Relaxed structures from a DFT study of Hf on Al's site paired with one Al vacancy in HfAl (Cmcm)

They can include metastable forms and reference structures, such as a clean host or a free molecule. Learned potentials proposed many of the starting structures, and made any amorphous part.

A periodic cell (Al46Hf49), relaxed in r2SCAN:
95
Lattice="-9.7495 0 8.5434 -9.7495 0 -8.5434 0 -10.8201 -8.5434" pbc="T T T"
Al -11.353 -10.075 -13.869
Al -8.098 -10.04 -13.888
Hf -12.993 -9.044 -11.749
Hf -9.719 -9.034 -11.749
Hf -6.437 -8.985 -11.749
Al -9.754 -6.153 -11.749
Hf -11.357 -7.198 -9.653
Hf -8.055 -7.144 -9.69
Al -11.353 -10.075 -9.63
Al -4.875 -10.127 -9.59
Al -14.625 -10.036 -9.61
Al -8.098 -10.04 -9.611
Hf -14.625 -7.141 -9.588
Al -9.743 -4.651 -9.62
Hf -9.764 -1.764 -9.62
Hf -4.875 -7.303 -9.272
Hf -16.271 -9.055 -7.512
Hf -12.978 -9.056 -7.512
Hf -9.75 -9.066 -7.478
Al -9.75 -6.192 -7.478
Al -16.35 -6.144 -7.52
Al -12.899 -6.144 -7.52
Hf -11.382 -3.642 -7.452
Hf -8.118 -3.642 -7.504
Al -11.372 -0.76 -7.474
Al -8.128 -0.76 -7.481
Hf -6.522 -9.055 -7.443
Hf -3.229 -9.056 -7.443
Al -6.601 -6.144 -7.435
Al -3.149 -6.144 -7.435
Hf -14.625 -7.303 -5.683
Al -14.625 -10.127 -5.365
Hf -4.875 -7.141 -5.367
Hf -6.497 -1.782 -5.358
Al -8.146 -10.075 -5.326
Al -11.402 -10.039 -5.345
Al -4.875 -10.036 -5.345
Hf -8.143 -7.198 -5.302
Hf -1.607 -7.198 -5.302
Hf -17.804 -7.144 -5.266
Hf -11.445 -7.144 -5.265
Al -16.136 -4.72 -5.289
Al -13.112 -4.72 -5.29
Al -9.756 -4.651 -5.335
Al -6.535 -4.647 -5.324
Al -3.216 -4.647 -5.324
Hf -12.997 -1.769 -5.335
Hf -9.736 -1.765 -5.335
Hf -13.063 -8.985 -3.206
Hf -9.78 -9.034 -3.206
Hf -6.507 -9.044 -3.206
Hf -14.623 -6.227 -3.206
Al -9.745 -6.153 -3.206
Al -6.49 -6.172 -3.206
Al -3.26 -6.172 -3.206
Hf -17.82 -3.7 -3.206
Hf -11.429 -3.7 -3.206
Hf -4.875 -3.659 -3.206
Hf -8.13 -3.627 -3.206
Hf -1.62 -3.627 -3.206
Hf -14.624 -3.395 -3.206
Al -11.367 -0.788 -3.206
Al -4.875 -0.76 -3.206
Al -14.625 -0.657 -3.206
Al -8.086 -0.739 -3.206
Al -8.146 -10.075 -1.086
Al -11.402 -10.039 -1.067
Hf -8.143 -7.198 -1.11
Hf -11.445 -7.144 -1.147
Al -16.137 -4.72 -1.123
Al -13.112 -4.72 -1.122
Al -9.756 -4.651 -1.077
Al -6.535 -4.647 -1.088
Al -3.216 -4.647 -1.088
Hf -16.252 -1.77 -1.077
Hf -12.998 -1.769 -1.077
Hf -9.736 -1.764 -1.077
Hf -6.497 -1.782 -1.054
Hf -3.253 -1.782 -1.054
Hf -4.875 -3.665 1.011
Hf -11.382 -3.642 1.04
Al -14.625 -0.779 1.045
Hf -9.75 -9.066 1.066
Al -9.75 -6.192 1.066
Hf -14.625 -3.665 1.12
Hf -8.118 -3.642 1.092
Al -11.372 -0.76 1.063
Al -8.128 -0.76 1.069
Al -4.875 -0.779 1.087
Al -9.743 -4.651 3.208
Hf -13.003 -1.782 3.185
Hf -9.763 -1.764 3.208
Hf -6.503 -1.77 3.208
Al -8.132 -0.788 5.337
Al -11.414 -0.739 5.337

A periodic cell (Al46Hf49), relaxed in r2SCAN:
95
Lattice="-9.7495 0 8.5434 -9.7495 0 -8.5434 0 -10.8201 -8.5434" pbc="T T T"
Al -11.352 -10.059 -13.878
Al -8.138 -10.072 -13.903
Hf -9.701 -9.001 -11.756
Al -9.698 -6.146 -11.756
Hf -6.494 -9.166 -11.737
Hf -12.999 -9.066 -11.747
Al -14.627 -10.061 -9.622
Al -11.342 -10.052 -9.622
Al -8.158 -10.089 -9.594
Al -4.843 -10.07 -9.589
Hf -14.628 -7.176 -9.62
Hf -11.351 -7.165 -9.634
Al -9.738 -4.637 -9.602
Hf -9.767 -1.76 -9.618
Hf -8.172 -7.205 -9.532
Hf -4.863 -7.156 -9.534
Hf -16.247 -9.06 -7.502
Hf -12.994 -9.057 -7.498
Hf -6.505 -9.075 -7.452
Hf -9.76 -9.043 -7.452
Hf -3.24 -9.029 -7.46
Al -16.241 -6.16 -7.507
Al -12.971 -6.163 -7.492
Al -9.79 -6.158 -7.45
Al -3.22 -6.122 -7.5
Hf -11.384 -3.627 -7.484
Al -11.386 -0.75 -7.471
Al -8.136 -0.765 -7.48
Al -6.503 -6.171 -7.443
Hf -8.151 -3.64 -7.393
Al -14.602 -10.084 -5.356
Hf -17.899 -7.164 -5.413
Hf -14.589 -7.197 -5.416
Al -3.23 -4.654 -5.355
Al -16.184 -4.632 -5.383
Al -11.406 -10.059 -5.327
Al -8.136 -10.059 -5.334
Al -4.865 -10.067 -5.336
Hf -11.406 -7.175 -5.316
Hf -8.131 -7.165 -5.329
Hf -4.863 -7.183 -5.338
Hf -1.617 -7.178 -5.325
Al -9.821 -4.657 -5.312
Al -12.996 -4.642 -5.326
Al -6.45 -4.646 -5.34
Hf -12.997 -1.773 -5.319
Hf -9.755 -1.783 -5.344
Hf -6.496 -1.76 -5.335
Hf -17.883 -3.637 -3.27
Hf -8.121 -3.643 -3.254
Hf -9.747 -9.062 -3.197
Hf -13.052 -8.974 -3.192
Hf -6.502 -9.049 -3.212
Hf -16.244 -6.25 -3.193
Al -9.748 -6.178 -3.195
Al -6.491 -6.164 -3.21
Al -3.262 -6.177 -3.208
Al -13.051 -6.105 -3.156
Hf -1.626 -3.656 -3.192
Hf -4.856 -3.644 -3.196
Al -14.649 -0.768 -3.21
Al -11.35 -0.754 -3.208
Al -8.156 -0.768 -3.202
Al -4.825 -0.764 -3.207
Hf -14.618 -3.667 -3.111
Hf -11.393 -3.663 -3.14
Al -11.41 -10.053 -1.078
Al -8.115 -10.076 -1.075
Hf -11.379 -7.161 -1.083
Hf -8.109 -7.195 -1.077
Al -9.67 -4.663 -1.082
Al -3.233 -4.664 -1.077
Al -6.52 -4.637 -1.085
Hf -9.779 -1.808 -1.066
Hf -3.244 -1.79 -1.06
Hf -12.998 -1.72 -1.082
Hf -6.482 -1.748 -1.072
Al -16.363 -4.641 -1.006
Hf -16.23 -1.776 -1.044
Hf -9.754 -9.052 1.041
Al -9.785 -6.165 1.038
Hf -14.612 -3.66 1.032
Hf -11.41 -3.653 0.966
Hf -4.858 -3.638 1.024
Hf -8.121 -3.638 1.086
Al -14.616 -0.765 1.063
Al -11.37 -0.756 1.067
Al -8.149 -0.763 1.067
Al -4.844 -0.758 1.075
Al -9.836 -4.638 3.163
Hf -12.995 -1.793 3.175
Hf -9.755 -1.763 3.21
Hf -6.504 -1.749 3.169
Al -11.41 -0.757 5.335
Al -8.108 -0.765 5.339

A periodic cell (Al46Hf49), relaxed in r2SCAN:
95
Lattice="-9.7495 0 8.5434 -9.7495 0 -8.5434 0 -10.8201 -8.5434" pbc="T T T"
Al -8.232 -10.095 -13.916
Al -11.343 -10.048 -13.877
Hf -6.483 -9.219 -11.857
Hf -13.006 -9.054 -11.755
Al -9.672 -6.161 -11.754
Hf -9.711 -9.012 -11.713
Al -14.615 -10.059 -9.599
Al -11.397 -10.057 -9.61
Al -8.082 -10.076 -9.619
Al -4.877 -10.081 -9.62
Hf -14.621 -7.18 -9.607
Hf -11.353 -7.173 -9.644
Al -9.763 -4.643 -9.604
Hf -9.752 -1.76 -9.618
Hf -8.15 -7.181 -9.529
Hf -4.84 -7.201 -9.535
Hf -16.258 -9.066 -7.474
Hf -3.256 -9.051 -7.46
Hf -9.738 -9.047 -7.512
Al -16.258 -6.161 -7.521
Al -12.953 -6.162 -7.501
Al -9.79 -6.166 -7.457
Al -3.226 -6.159 -7.459
Hf -11.376 -3.619 -7.484
Al -8.133 -0.77 -7.476
Al -11.385 -0.745 -7.485
Hf -13.001 -9.053 -7.444
Hf -6.494 -9.061 -7.432
Al -6.484 -6.158 -7.443
Hf -8.14 -3.651 -7.445
Hf -17.881 -7.226 -5.429
Hf -14.601 -7.179 -5.444
Al -16.256 -4.641 -5.396
Al -12.987 -4.647 -5.356
Hf -9.779 -1.8 -5.351
Al -11.312 -10.053 -5.333
Al -8.152 -10.057 -5.335
Al -4.865 -10.071 -5.335
Hf -11.412 -7.19 -5.312
Hf -8.112 -7.168 -5.338
Hf -4.873 -7.186 -5.334
Hf -1.62 -7.163 -5.317
Al -9.785 -4.666 -5.334
Al -6.489 -4.634 -5.327
Al -3.246 -4.649 -5.332
Hf -12.997 -1.763 -5.341
Hf -6.512 -1.732 -5.319
Hf -6.494 -9.057 -3.215
Hf -13.053 -9.023 -3.248
Hf -9.74 -9.05 -3.167
Hf -16.231 -6.302 -3.217
Al -13.078 -6.162 -3.208
Al -9.735 -6.174 -3.207
Al -6.489 -6.169 -3.204
Al -3.275 -6.171 -3.204
Hf -11.391 -3.657 -3.204
Hf -1.608 -3.66 -3.22
Hf -17.856 -3.638 -3.196
Hf -14.634 -3.641 -3.202
Hf -8.14 -3.648 -3.214
Hf -4.865 -3.62 -3.209
Al -14.633 -0.762 -3.201
Al -11.368 -0.757 -3.2
Al -8.176 -0.774 -3.213
Al -4.818 -0.729 -3.247
Al -11.437 -10.058 -1.095
Al -8.101 -10.067 -1.067
Hf -11.401 -7.175 -1.099
Hf -8.128 -7.18 -1.079
Al -3.227 -4.657 -1.086
Al -12.992 -4.646 -1.053
Al -9.776 -4.649 -1.08
Al -6.499 -4.645 -1.092
Hf -13.013 -1.766 -1.062
Hf -9.758 -1.767 -1.055
Hf -6.491 -1.764 -1.092
Hf -3.255 -1.786 -1.063
Al -16.242 -4.645 -1.017
Hf -16.235 -1.753 -1.036
Hf -9.773 -9.045 1.005
Al -9.784 -6.164 1.046
Hf -4.863 -3.652 1.033
Hf -8.136 -3.636 1.027
Hf -14.614 -3.603 1.1
Hf -11.372 -3.623 1.081
Al -8.122 -0.756 1.061
Al -4.87 -0.765 1.065
Al -14.619 -0.688 1.127
Al -11.383 -0.745 1.077
Al -9.734 -4.658 3.19
Hf -12.983 -1.762 3.193
Hf -9.734 -1.783 3.202
Hf -6.503 -1.75 3.182
Al -11.399 -0.758 5.328
Al -8.107 -0.76 5.343

A periodic cell (Al46Hf49), relaxed in r2SCAN:
95
Lattice="-9.7495 0 8.5434 -9.7495 0 -8.5434 0 -10.8201 -8.5434" pbc="T T T"
Al -11.351 -10.052 -13.873
Al -8.121 -10.076 -13.897
Hf -6.499 -9.164 -11.718
Hf -12.997 -9.053 -11.743
Hf -9.692 -9 -11.745
Al -9.628 -6.156 -11.716
Hf -11.377 -7.168 -9.686
Al -14.636 -10.06 -9.625
Al -11.343 -10.051 -9.619
Al -8.157 -10.082 -9.589
Al -4.841 -10.082 -9.589
Hf -14.635 -7.175 -9.615
Al -9.756 -4.641 -9.585
Hf -9.754 -1.756 -9.607
Hf -8.135 -7.169 -9.42
Hf -4.864 -7.169 -9.421
Hf -13.01 -9.055 -7.494
Hf -16.249 -9.049 -7.507
Hf -9.739 -9.024 -7.457
Hf -3.259 -9.024 -7.457
Al -16.249 -6.152 -7.511
Al -12.957 -6.169 -7.494
Al -9.891 -6.148 -7.458
Al -3.107 -6.148 -7.458
Hf -11.404 -3.6 -7.478
Al -8.125 -0.757 -7.48
Al -11.39 -0.734 -7.475
Hf -6.499 -9.146 -7.438
Hf -8.156 -3.64 -7.44
Al -14.627 -10.076 -5.353
Hf -17.891 -7.184 -5.424
Hf -14.607 -7.184 -5.424
Hf -8.097 -7.157 -5.441
Hf -4.901 -7.157 -5.441
Al -6.499 -4.691 -5.394
Al -16.249 -4.646 -5.377
Hf -9.756 -1.771 -5.356
Al -11.396 -10.052 -5.329
Al -8.153 -10.063 -5.329
Al -4.845 -10.063 -5.328
Hf -11.419 -7.172 -5.262
Hf -1.579 -7.172 -5.261
Al -12.998 -4.652 -5.34
Al -9.774 -4.651 -5.34
Al -3.225 -4.651 -5.34
Hf -12.993 -1.776 -5.324
Hf -6.499 -1.781 -5.341
Hf -9.751 -9.053 -3.199
Hf -13.056 -9 -3.202
Hf -6.499 -9.041 -3.234
Al -13.12 -6.155 -3.173
Al -9.673 -6.178 -3.234
Al -6.499 -6.168 -3.242
Al -3.326 -6.178 -3.234
Hf -11.384 -3.673 -3.198
Hf -1.614 -3.673 -3.198
Hf -17.855 -3.63 -3.194
Hf -14.643 -3.631 -3.194
Hf -8.12 -3.639 -3.222
Hf -4.878 -3.639 -3.223
Al -14.638 -0.756 -3.2
Al -11.351 -0.761 -3.202
Al -8.152 -0.763 -3.206
Al -4.846 -0.763 -3.206
Hf -16.248 -6.274 -3.144
Al -11.405 -10.051 -1.076
Al -8.112 -10.059 -1.082
Hf -11.371 -7.168 -1.144
Hf -8.113 -7.175 -1.071
Al -9.748 -4.663 -1.087
Al -3.25 -4.663 -1.087
Al -6.499 -4.64 -1.091
Hf -12.994 -1.756 -1.064
Hf -9.753 -1.79 -1.067
Hf -3.245 -1.79 -1.067
Hf -6.499 -1.744 -1.066
Al -12.992 -4.641 -1.042
Hf -16.249 -1.776 -1.038
Al -16.249 -4.681 -0.937
Hf -9.737 -9.055 1.05
Al -9.792 -6.17 1.049
Hf -8.137 -3.648 1.045
Hf -4.861 -3.648 1.045
Hf -14.592 -3.64 1.104
Hf -11.344 -3.6 1.066
Al -14.623 -0.758 1.063
Al -8.154 -0.773 1.076
Al -4.844 -0.773 1.076
Al -11.358 -0.735 1.069
Al -9.749 -4.652 3.204
Hf -12.992 -1.772 3.188
Hf -9.755 -1.776 3.219
Hf -6.499 -1.742 3.18
Al -11.396 -0.762 5.341
Al -8.11 -0.756 5.343

A periodic cell (Al46Hf49), relaxed in r2SCAN:
95
Lattice="-9.7495 0 8.5434 -9.7495 0 -8.5434 0 -10.8201 -8.5434" pbc="T T T"
Al -11.336 -10.058 -13.882
Al -8.143 -10.081 -13.913
Hf -6.501 -9.184 -11.75
Hf -12.975 -9.036 -11.75
Hf -9.698 -9.01 -11.749
Al -9.674 -6.158 -11.749
Hf -9.749 -1.758 -9.669
Al -14.618 -10.059 -9.631
Al -11.337 -10.058 -9.617
Al -8.143 -10.081 -9.586
Al -4.871 -10.084 -9.584
Hf -14.619 -7.171 -9.631
Hf -11.349 -7.173 -9.636
Al -9.763 -4.646 -9.598
Hf -8.152 -7.184 -9.524
Hf -4.851 -7.192 -9.518
Hf -16.264 -9.06 -7.524
Hf -12.994 -9.06 -7.494
Hf -3.244 -9.06 -7.461
Al -16.253 -6.162 -7.524
Al -12.962 -6.166 -7.499
Al -9.783 -6.161 -7.452
Al -3.212 -6.166 -7.457
Hf -11.373 -3.618 -7.478
Hf -8.137 -3.634 -7.463
Al -8.131 -0.764 -7.51
Al -11.332 -0.744 -7.495
Hf -6.514 -9.06 -7.432
Hf -9.744 -9.046 -7.448
Al -6.504 -6.162 -7.432
Al -14.62 -10.084 -5.371
Hf -17.901 -7.183 -5.432
Hf -14.601 -7.192 -5.437
Al -16.246 -4.639 -5.4
Al -12.992 -4.641 -5.352
Hf -12.984 -1.768 -5.382
Al -11.396 -10.053 -5.32
Al -8.136 -10.122 -5.272
Al -4.869 -10.059 -5.325
Hf -11.399 -7.166 -5.306
Hf -8.129 -7.204 -5.327
Hf -4.869 -7.171 -5.324
Hf -1.6 -7.173 -5.32
Al -9.757 -4.656 -5.336
Al -3.224 -4.651 -5.33
Al -6.515 -4.644 -5.329
Hf -9.746 -1.78 -5.348
Hf -6.508 -1.756 -5.324
Hf -9.766 -9.06 -3.206
Hf -6.485 -9.066 -3.206
Hf -13.074 -8.988 -3.206
Hf -16.24 -6.275 -3.206
Al -9.726 -6.174 -3.206
Al -6.513 -6.172 -3.206
Al -3.243 -6.161 -3.206
Al -13.089 -6.144 -3.206
Hf -17.861 -3.667 -3.206
Hf -11.37 -3.665 -3.206
Hf -14.661 -3.604 -3.206
Hf -8.137 -3.634 -3.206
Hf -4.88 -3.65 -3.206
Hf -1.588 -3.637 -3.206
Al -11.369 -0.766 -3.206
Al -8.165 -0.759 -3.206
Al -4.824 -0.771 -3.206
Al -14.535 -0.748 -3.206
Al -11.396 -10.053 -1.092
Al -8.136 -10.122 -1.14
Hf -11.399 -7.166 -1.107
Hf -8.129 -7.204 -1.085
Al -9.757 -4.656 -1.076
Al -3.224 -4.651 -1.083
Al -12.991 -4.642 -1.06
Al -6.515 -4.644 -1.083
Hf -9.745 -1.78 -1.064
Hf -6.508 -1.756 -1.088
Hf -16.258 -1.739 -1.124
Al -16.247 -4.639 -1.012
Hf -12.984 -1.768 -1.03
Hf -3.262 -1.781 -1.016
Hf -9.744 -9.046 1.036
Al -9.783 -6.161 1.04
Hf -4.864 -3.642 1.033
Al -14.666 -0.763 1.041
Hf -14.614 -3.642 1.098
Hf -11.373 -3.618 1.065
Hf -8.137 -3.634 1.051
Al -8.131 -0.764 1.098
Al -4.917 -0.763 1.09
Al -11.332 -0.744 1.083
Hf -13.011 -1.781 3.147
Al -9.763 -4.646 3.185
Hf -9.749 -1.758 3.257
Hf -6.509 -1.739 3.255
Al -11.484 -0.753 5.337

A periodic cell (Al46Hf49), relaxed in r2SCAN:
95
Lattice="-9.7495 0 8.5434 -9.7495 0 -8.5434 0 -10.8201 -8.5434" pbc="T T T"
Al -8.168 -10.127 -13.868
Al -11.345 -10.049 -13.867
Hf -6.52 -9.251 -11.751
Hf -13.02 -9.031 -11.75
Hf -9.712 -9.019 -11.75
Al -9.664 -6.159 -11.75
Hf -11.357 -7.164 -9.651
Al -14.626 -10.064 -9.614
Al -8.167 -10.127 -9.632
Al -4.861 -10.081 -9.6
Al -11.345 -10.049 -9.633
Hf -14.623 -7.178 -9.613
Al -9.745 -4.646 -9.6
Hf -9.745 -1.766 -9.628
Hf -8.153 -7.214 -9.542
Hf -4.839 -7.185 -9.529
Hf -16.263 -9.061 -7.504
Hf -12.994 -9.06 -7.493
Hf -6.513 -9.061 -7.452
Hf -3.244 -9.06 -7.464
Hf -9.752 -9.038 -7.458
Al -16.256 -6.161 -7.511
Al -12.958 -6.165 -7.5
Al -9.778 -6.157 -7.463
Al -3.208 -6.165 -7.456
Hf -11.368 -3.617 -7.477
Al -8.143 -0.762 -7.465
Al -11.326 -0.744 -7.462
Al -6.506 -6.161 -7.445
Hf -8.135 -3.632 -7.435
Al -14.61 -10.081 -5.356
Hf -17.902 -7.214 -5.415
Hf -14.589 -7.186 -5.427
Al -16.261 -4.643 -5.395
Al -12.981 -4.643 -5.353
Hf -13.011 -1.77 -5.387
Al -11.395 -10.059 -5.335
Al -8.135 -10.059 -5.337
Al -4.876 -10.064 -5.342
Hf -11.391 -7.173 -5.322
Hf -8.127 -7.167 -5.334
Hf -4.874 -7.178 -5.344
Hf -1.607 -7.164 -5.305
Al -9.769 -4.651 -5.335
Al -6.495 -4.64 -5.329
Al -3.231 -4.649 -5.332
Hf -9.743 -1.762 -5.279
Hf -6.508 -1.74 -5.282
Hf -9.757 -9.053 -3.207
Hf -6.496 -9.058 -3.207
Hf -13.045 -8.993 -3.207
Hf -16.24 -6.303 -3.206
Al -9.738 -6.17 -3.206
Al -6.493 -6.17 -3.207
Al -3.284 -6.158 -3.207
Al -13.059 -6.149 -3.207
Hf -8.129 -3.665 -3.207
Hf -1.598 -3.665 -3.207
Hf -17.86 -3.627 -3.206
Hf -14.649 -3.644 -3.206
Hf -11.362 -3.629 -3.207
Hf -4.884 -3.62 -3.207
Al -14.613 -0.764 -3.207
Al -11.459 -0.751 -3.207
Al -4.763 -0.765 -3.207
Al -11.395 -10.059 -1.079
Al -8.135 -10.059 -1.076
Hf -11.391 -7.173 -1.091
Hf -8.127 -7.167 -1.079
Al -9.769 -4.65 -1.078
Al -12.981 -4.643 -1.06
Al -6.495 -4.64 -1.084
Al -3.231 -4.649 -1.081
Hf -9.743 -1.762 -1.134
Hf -16.258 -1.749 -1.059
Hf -6.507 -1.74 -1.131
Al -16.261 -4.643 -1.018
Hf -13.011 -1.77 -1.026
Hf -3.233 -1.78 -1.019
Hf -9.753 -9.038 1.045
Hf -8.135 -3.631 1.022
Hf -4.864 -3.641 1.04
Al -11.326 -0.744 1.048
Al -9.778 -6.157 1.05
Hf -14.614 -3.642 1.09
Hf -11.368 -3.617 1.064
Al -14.659 -0.762 1.075
Al -8.143 -0.762 1.052
Al -4.91 -0.762 1.055
Hf -12.983 -1.78 3.149
Al -9.745 -4.646 3.187
Hf -9.745 -1.766 3.214
Hf -6.509 -1.749 3.189
Al -11.409 -0.765 5.337
Al -8.118 -0.751 5.337

A periodic cell (Al46Hf49), relaxed in r2SCAN:
95
Lattice="-9.7495 0 8.5434 -9.7495 0 -8.5434 0 -10.8201 -8.5434" pbc="T T T"
Al -8.134 -10.1 -13.904
Al -11.338 -10.046 -13.881
Hf -6.504 -9.165 -11.754
Hf -12.965 -9.016 -11.753
Hf -9.684 -9.006 -11.745
Al -9.591 -6.14 -11.737
Hf -11.337 -7.129 -9.664
Hf -9.702 -1.791 -9.653
Al -14.577 -10.059 -9.632
Al -8.135 -10.097 -9.586
Al -4.874 -10.078 -9.585
Al -11.351 -10.047 -9.618
Hf -14.606 -7.188 -9.632
Al -9.644 -4.652 -9.608
Hf -8.152 -7.248 -9.46
Hf -4.87 -7.197 -9.504
Hf -16.258 -9.067 -7.539
Hf -3.235 -9.053 -7.469
Hf -12.99 -9.042 -7.489
Al -16.245 -6.16 -7.534
Al -12.957 -6.167 -7.499
Hf -11.35 -3.622 -7.525
Al -8.121 -0.766 -7.496
Al -11.329 -0.747 -7.498
Hf -9.756 -9.062 -7.44
Hf -6.507 -9.092 -7.406
Al -9.83 -6.174 -7.431
Al -6.49 -6.165 -7.413
Al -3.192 -6.17 -7.444
Hf -8.142 -3.662 -7.371
Hf -17.882 -7.241 -5.472
Al -14.613 -10.065 -5.365
Hf -14.63 -7.146 -5.416
Al -12.928 -4.651 -5.368
Al -16.395 -4.615 -5.414
Hf -12.975 -1.775 -5.383
Al -11.402 -10.073 -5.322
Al -8.147 -10.128 -5.273
Al -4.843 -10.056 -5.334
Hf -11.413 -7.198 -5.276
Hf -8.141 -7.204 -5.32
Hf -4.855 -7.186 -5.321
Hf -1.569 -7.131 -5.292
Al -9.803 -4.663 -5.317
Al -6.493 -4.663 -5.3
Al -3.247 -4.65 -5.322
Hf -9.747 -1.783 -5.345
Hf -6.499 -1.76 -5.292
Hf -14.666 -3.588 -3.331
Al -17.903 -3.285 -3.326
Hf -9.767 -9.052 -3.218
Hf -6.491 -9.086 -3.197
Hf -13.059 -8.999 -3.194
Hf -16.321 -6.261 -3.216
Al -9.742 -6.174 -3.198
Al -6.499 -6.191 -3.202
Al -13.109 -6.145 -3.207
Al -3.265 -6.148 -3.206
Hf -11.397 -3.661 -3.182
Hf -8.128 -3.657 -3.194
Hf -1.55 -3.659 -3.215
Hf -4.885 -3.632 -3.21
Al -11.372 -0.758 -3.204
Al -8.168 -0.772 -3.197
Al -4.827 -0.755 -3.199
Al -14.546 -0.728 -3.237
Hf -16.416 -4.512 -1.151
Hf -16.259 -1.63 -1.152
Al -11.364 -10.061 -1.089
Al -8.18 -10.11 -1.131
Hf -11.418 -7.162 -1.115
Hf -8.127 -7.192 -1.08
Al -9.779 -4.662 -1.085
Al -6.467 -4.655 -1.095
Al -13.085 -4.646 -1.068
Al -3.271 -4.64 -1.084
Hf -13.028 -1.797 -1.055
Hf -9.758 -1.783 -1.063
Hf -6.499 -1.763 -1.082
Hf -3.247 -1.78 -1.038
Al -9.79 -6.16 1.035
Hf -8.132 -3.624 0.951
Hf -9.74 -9.04 1.052
Hf -14.64 -3.643 1.106
Hf -11.373 -3.641 1.085
Hf -4.884 -3.644 1.079
Al -14.642 -0.753 1.059
Al -11.378 -0.756 1.065
Al -8.143 -0.763 1.085
Al -4.87 -0.764 1.073
Al -9.618 -4.632 3.2
Hf -13.004 -1.79 3.182
Hf -9.751 -1.744 3.211
Hf -6.505 -1.704 3.185
Al -11.428 -0.77 5.343

A periodic cell (Al46Hf49), relaxed in r2SCAN:
95
Lattice="-9.7495 0 8.5434 -9.7495 0 -8.5434 0 -10.8201 -8.5434" pbc="T T T"
Al -11.339 -10.071 -13.862
Al -8.089 -10.065 -13.862
Hf -12.987 -9.068 -11.74
Hf -9.727 -9.044 -11.725
Hf -6.484 -9.03 -11.673
Al -9.716 -6.158 -11.701
Al -14.622 -10.068 -9.6
Al -11.372 -10.075 -9.602
Al -8.126 -10.12 -9.583
Al -4.842 -10.121 -9.583
Hf -14.632 -7.188 -9.595
Hf -11.393 -7.193 -9.6
Al -9.765 -4.67 -9.612
Hf -9.719 -1.785 -9.607
Hf -8.255 -7.288 -9.503
Hf -4.714 -7.29 -9.503
Al -6.485 -6.13 -7.606
Hf -12.996 -9.072 -7.459
Hf -9.76 -9.077 -7.455
Hf -6.485 -9.083 -7.457
Hf -3.208 -9.077 -7.454
Hf -16.234 -9.04 -7.462
Al -9.788 -6.173 -7.452
Al -3.181 -6.173 -7.452
Hf -8.1 -3.677 -7.518
Hf -11.36 -3.645 -7.466
Al -11.348 -0.771 -7.466
Al -8.083 -0.773 -7.47
Al -16.234 -6.168 -7.443
Al -13.015 -6.19 -7.441
Hf -8.088 -7.177 -5.375
Hf -4.881 -7.177 -5.376
Al -6.484 -4.678 -5.378
Al -14.628 -10.065 -5.319
Al -11.379 -10.071 -5.319
Al -8.118 -10.062 -5.333
Al -4.851 -10.062 -5.333
Hf -11.37 -7.187 -5.3
Hf -1.599 -7.187 -5.3
Hf -17.813 -7.14 -5.251
Hf -14.655 -7.14 -5.251
Al -12.941 -4.657 -5.33
Al -9.71 -4.657 -5.341
Al -3.259 -4.657 -5.342
Al -16.234 -4.648 -5.287
Hf -12.971 -1.773 -5.324
Hf -9.718 -1.773 -5.34
Hf -6.484 -1.802 -5.338
Hf -9.731 -9.068 -3.197
Hf -6.485 -9.055 -3.209
Hf -12.991 -9.044 -3.181
Al -13.004 -6.159 -3.158
Al -9.689 -6.187 -3.202
Al -6.484 -6.178 -3.21
Al -3.28 -6.187 -3.202
Hf -11.329 -3.66 -3.201
Hf -8.092 -3.66 -3.202
Hf -4.877 -3.66 -3.202
Hf -1.64 -3.66 -3.201
Hf -17.939 -3.585 -3.215
Hf -14.528 -3.584 -3.217
Al -11.337 -0.773 -3.189
Al -8.1 -0.775 -3.196
Al -4.868 -0.775 -3.196
Al -14.617 -0.743 -3.198
Hf -16.233 -5.986 -2.805
Al -11.346 -10.075 -1.058
Al -8.097 -10.068 -1.057
Hf -11.325 -7.193 -1.056
Hf -8.086 -7.188 -1.052
Al -12.955 -4.67 -1.069
Al -9.713 -4.668 -1.051
Al -6.484 -4.663 -1.051
Al -3.256 -4.668 -1.051
Hf -16.234 -1.804 -1.084
Hf -13 -1.785 -1.063
Hf -9.724 -1.789 -1.052
Hf -3.244 -1.789 -1.052
Hf -6.484 -1.787 -1.041
Hf -14.619 -3.677 1.025
Hf -9.722 -9.072 1.085
Al -9.704 -6.189 1.102
Hf -8.107 -3.655 1.095
Hf -4.862 -3.655 1.095
Hf -11.359 -3.645 1.077
Al -14.635 -0.774 1.073
Al -11.37 -0.771 1.077
Al -8.116 -0.782 1.094
Al -4.852 -0.783 1.094
Al -9.778 -4.657 3.214
Hf -13 -1.774 3.203
Hf -9.747 -1.773 3.219
Hf -6.485 -1.758 3.214
Al -8.102 -0.744 5.346
Al -11.381 -0.774 5.354
